Relaxed structures: P63/mmc WSe2(0001) on Pm-3m SrTiO3(100)

5 cells of WSe2(0001) on 3 of SrTiO3(100), with [1-100] along [011]; the film is strained by +0.4% and −3.4% in the plane and +1.2% along its normal. The learned potential PET-MAD placed the film on the substrate, for up to three pairs of terminations. DFT then relaxed up to 6 Å on each side of the interface, with the rest of the substrate held and the rest of the film rigid, and the same atoms of each slab alone.

The interface (45 O, 40 Se, 15 Sr, 15 Ti and 20 W atoms), relaxed in r2SCAN+rVV10:
135
Lattice="3.902 3.902 0 -7.804 3.902 0 0 0 57.6" pbc="T T F"
O -3.856 1.979 6.929
O 0.046 1.979 6.929
O -5.815 3.936 6.923
O -1.913 3.936 6.923
O 1.989 3.936 6.923
O -3.856 5.881 6.929
Ti -2.012 1.905 7.017
Ti 1.89 1.905 7.017
Ti -2.012 5.807 7.017
Sr -3.937 3.886 8.757
Sr -0.035 3.886 8.757
Sr 3.867 3.886 8.757
O -1.932 1.957 8.858
O -5.834 5.859 8.858
O -1.932 5.859 8.858
Ti -1.994 1.948 10.826
Ti 1.908 1.948 10.826
O -3.88 1.952 10.808
O 0.022 1.952 10.808
O -5.825 3.902 10.809
O -1.923 3.902 10.809
O 1.979 3.902 10.809
Ti -1.994 5.85 10.826
O -3.88 5.854 10.808
Sr 0 0 12.747
O -1.951 1.951 12.747
O 1.951 1.951 12.747
Sr -3.902 3.902 12.747
Sr 0 3.902 12.747
O -1.951 5.853 12.747
O -3.902 1.951 14.698
Ti -1.951 1.951 14.698
O 0 1.951 14.698
Ti 1.951 1.951 14.698
O -5.853 3.902 14.698
O -1.951 3.902 14.698
O 1.951 3.902 14.698
O -3.902 5.853 14.698
Ti -1.951 5.853 14.698
Sr 0 0 16.649
O -1.951 1.951 16.649
O 1.951 1.951 16.649
Sr -3.902 3.902 16.649
Sr 0 3.902 16.649
O -1.951 5.853 16.649
O -3.902 1.951 18.6
Ti -1.951 1.951 18.6
O 0 1.951 18.6
Ti 1.951 1.951 18.6
O -5.853 3.902 18.6
O -1.951 3.902 18.6
O 1.951 3.902 18.6
O -3.902 5.853 18.6
Ti -1.951 5.853 18.6
Sr 0 0.001 20.505
O 1.948 1.948 20.536
O -1.946 1.955 20.536
Sr -3.902 3.904 20.505
Sr 0.001 3.905 20.505
O -1.952 5.851 20.536
O -3.901 1.953 22.487
Ti -1.95 1.957 22.546
O 0 1.953 22.511
Ti 1.95 1.956 22.547
O -5.856 3.902 22.499
O -1.948 3.901 22.508
O 1.954 3.902 22.486
O -3.9 5.849 22.495
Ti -1.951 5.857 22.546
Sr -3.906 3.902 24.253
Sr 0.012 3.919 24.256
Sr 3.895 3.899 24.252
O -1.974 1.927 24.447
O -5.837 5.866 24.444
O -1.941 5.86 24.444
Se -4.133 2.201 27.407
Se -1.009 2.98 27.413
Se 2.115 3.757 27.406
Se -6.468 4.537 27.408
Se -3.355 5.325 27.407
W -0.477 1.169 29.094
W -2.82 3.513 29.094
W 0.307 4.295 29.096
W -5.163 5.851 29.093
W -2.04 6.63 29.093
Se -4.131 2.201 30.778
Se -1.007 2.981 30.776
Se 2.114 3.76 30.778
Se -6.472 4.538 30.778
Se -3.353 5.321 30.778
Se -2.37 1.611 34.165
Se 0.751 2.392 34.165
Se -4.711 3.952 34.165
Se -1.59 4.733 34.165
Se -3.931 7.074 34.165
W -0.558 1.081 35.851
W -2.9 3.422 35.851
W 0.222 4.203 35.851
W -5.241 5.764 35.851
W -2.119 6.544 35.851
Se -2.371 1.611 37.536
Se 0.751 2.392 37.536
Se -4.712 3.953 37.536
Se -1.59 4.733 37.536
Se -3.932 7.074 37.536
Se -0.557 1.079 40.779
Se -2.898 3.42 40.779
Se 0.223 4.2 40.779
Se -5.239 5.761 40.779
Se -2.118 6.542 40.779
W -2.369 1.609 42.464
W 0.753 2.39 42.464
W -4.71 3.95 42.464
W -1.588 4.731 42.464
W -3.93 7.072 42.464
Se -0.556 1.079 44.149
Se -2.897 3.42 44.149
Se 0.225 4.2 44.149
Se -5.238 5.761 44.149
Se -2.116 6.542 44.149
Se -2.375 1.607 47.474
Se 0.747 2.387 47.474
Se -4.716 3.948 47.474
Se -1.595 4.728 47.474
Se -3.936 7.069 47.474
W -0.564 1.077 49.155
W -2.905 3.418 49.155
W 0.216 4.198 49.155
W -5.247 5.759 49.155
W -2.125 6.539 49.155
Se -2.374 1.606 50.838
Se 0.747 2.386 50.838
Se -4.715 3.947 50.838
Se -1.594 4.728 50.838
Se -3.935 7.069 50.838

The strained slab of P63/mmc WSe2(0001) alone (40 Se and 20 W atoms), relaxed in r2SCAN+rVV10:
60
Lattice="3.902 3.902 0 -7.804 3.902 0 0 0 38.4" pbc="T T F"
Se -4.134 2.202 7.512
Se -1.012 2.982 7.512
Se 2.109 3.762 7.512
Se -6.475 4.543 7.512
Se -3.353 5.323 7.512
W -0.481 1.172 9.194
W -2.822 3.514 9.194
W 0.3 4.294 9.194
W -5.163 5.855 9.194
W -2.041 6.635 9.194
Se -4.133 2.202 10.876
Se -1.012 2.982 10.876
Se 2.11 3.763 10.876
Se -6.475 4.543 10.876
Se -3.353 5.324 10.876
Se -2.332 1.655 14.153
Se 0.789 2.435 14.153
Se -4.674 3.996 14.153
Se -1.552 4.776 14.153
Se -3.893 7.117 14.153
W -0.52 1.125 15.839
W -2.862 3.466 15.839
W 0.26 4.246 15.839
W -5.203 5.807 15.839
W -2.081 6.587 15.839
Se -2.333 1.655 17.525
Se 0.789 2.435 17.525
Se -4.674 3.996 17.525
Se -1.552 4.777 17.525
Se -3.894 7.118 17.525
Se -0.519 1.122 20.767
Se -2.86 3.463 20.767
Se 0.261 4.244 20.767
Se -5.202 5.804 20.767
Se -2.08 6.585 20.767
W -2.331 1.653 22.452
W 0.791 2.433 22.452
W -4.672 3.994 22.452
W -1.55 4.774 22.452
W -3.892 7.115 22.452
Se -0.518 1.122 24.137
Se -2.859 3.463 24.137
Se 0.263 4.244 24.137
Se -5.2 5.804 24.137
Se -2.079 6.585 24.137
Se -2.337 1.65 27.463
Se 0.785 2.43 27.463
Se -4.678 3.991 27.463
Se -1.557 4.772 27.463
Se -3.898 7.113 27.463
W -0.526 1.12 29.143
W -2.867 3.461 29.143
W 0.254 4.242 29.143
W -5.209 5.802 29.143
W -2.087 6.583 29.143
Se -2.336 1.649 30.827
Se 0.785 2.43 30.827
Se -4.678 3.99 30.827
Se -1.556 4.771 30.827
Se -3.897 7.112 30.827

The interface (45 O, 40 Se, 15 Sr, 15 Ti and 20 W atoms), relaxed in r2SCAN+rVV10:
135
Lattice="3.902 3.902 0 -7.804 3.902 0 0 0 57.6" pbc="T T F"
O -1.954 1.948 6.97
O 1.948 1.948 6.97
O -1.954 5.85 6.97
Sr -7.8 3.904 7.178
Sr -3.898 3.904 7.178
Sr 0.004 3.904 7.178
O -0.001 1.949 8.916
Ti -1.95 1.952 8.871
Ti 1.952 1.952 8.871
O -5.854 3.9 8.915
O -1.952 3.9 8.915
O 1.95 3.9 8.915
O -3.903 5.851 8.916
Ti -1.95 5.854 8.871
O -0.001 5.851 8.916
Sr 0.002 0.001 10.924
O -1.952 1.949 10.882
O 1.95 1.949 10.882
Sr -3.9 3.903 10.924
Sr 0.002 3.903 10.924
O -1.952 5.851 10.882
O -3.902 1.951 12.817
Ti -1.951 1.951 12.817
O 0 1.951 12.817
Ti 1.951 1.951 12.817
O -5.853 3.902 12.817
O -1.951 3.902 12.817
O 1.951 3.902 12.817
O -3.902 5.853 12.817
Ti -1.951 5.853 12.817
Sr 0 0 14.768
O -1.951 1.951 14.768
O 1.951 1.951 14.768
Sr -3.902 3.902 14.768
Sr 0 3.902 14.768
O -1.951 5.853 14.768
O -3.902 1.951 16.718
Ti -1.951 1.951 16.718
O 0 1.951 16.718
Ti 1.951 1.951 16.718
O -5.853 3.902 16.718
O -1.951 3.902 16.718
O 1.951 3.902 16.718
O -3.902 5.853 16.718
Ti -1.951 5.853 16.718
Sr 0 0 18.67
O -1.951 1.951 18.67
O 1.951 1.951 18.67
Sr -3.902 3.902 18.67
Sr 0 3.902 18.67
O -1.951 5.853 18.67
Ti -1.92 1.922 20.602
O -3.913 1.968 20.612
O -0.01 1.969 20.608
O -5.867 3.92 20.609
O -1.966 3.917 20.612
O 1.937 3.916 20.608
Ti -5.823 5.825 20.59
Ti -1.921 5.825 20.603
O -3.916 5.871 20.608
O -1.958 1.964 22.564
O 1.935 1.975 22.57
O -1.971 5.88 22.56
Sr -3.87 3.879 22.656
Sr 0.028 3.884 22.661
Sr -3.872 7.784 22.662
Ti -1.887 1.902 24.422
Ti -5.787 5.803 24.403
Ti -1.884 5.8 24.418
O -3.939 1.99 24.46
O -0.037 1.985 24.491
O -5.887 3.946 24.483
O -1.979 3.946 24.461
O 1.924 3.949 24.493
O -3.936 5.895 24.482
Se -0.001 0.02 27.391
Se -2.335 2.341 27.389
Se 0.79 3.135 27.397
Se -4.689 4.713 27.402
Se -1.584 5.493 27.395
W 1.304 1.326 29.091
W -4.155 2.895 29.064
W -1.028 3.668 29.062
W 2.097 4.442 29.083
W -3.384 6.022 29.086
Se -2.344 2.364 30.747
Se -1.559 5.48 30.747
Se -0.005 0.019 30.779
Se 0.771 3.144 30.764
Se -4.683 4.694 30.765
Se -0.564 1.784 34.149
Se 2.558 2.564 34.149
Se -6.026 3.345 34.149
Se -2.905 4.125 34.149
Se 0.217 4.906 34.149
W 1.248 1.254 35.835
W -4.215 2.815 35.835
W -1.093 3.595 35.835
W 2.029 4.376 35.835
W -3.434 5.937 35.835
Se -0.564 1.784 37.521
Se 2.558 2.565 37.521
Se -6.027 3.345 37.521
Se -2.905 4.126 37.521
Se 0.216 4.906 37.521
Se 1.249 1.252 40.763
Se -4.213 2.813 40.763
Se -1.092 3.593 40.763
Se 2.03 4.373 40.763
Se -3.433 5.934 40.763
W -0.562 1.782 42.448
W 2.559 2.563 42.448
W -6.025 3.343 42.448
W -2.903 4.123 42.448
W 0.218 4.904 42.448
Se 1.251 1.252 44.133
Se -4.212 2.813 44.133
Se -1.09 3.593 44.133
Se 2.031 4.373 44.133
Se -3.431 5.934 44.133
Se -0.568 1.78 47.459
Se 2.553 2.56 47.459
Se -6.031 3.341 47.459
Se -2.91 4.121 47.459
Se 0.212 4.901 47.459
W 1.242 1.25 49.139
W -4.22 2.81 49.139
W -1.099 3.591 49.139
W 2.023 4.371 49.139
W -3.44 5.932 49.139
Se -0.568 1.779 50.823
Se 2.554 2.559 50.823
Se -6.03 3.34 50.823
Se -2.909 4.12 50.823
Se 0.213 4.901 50.823
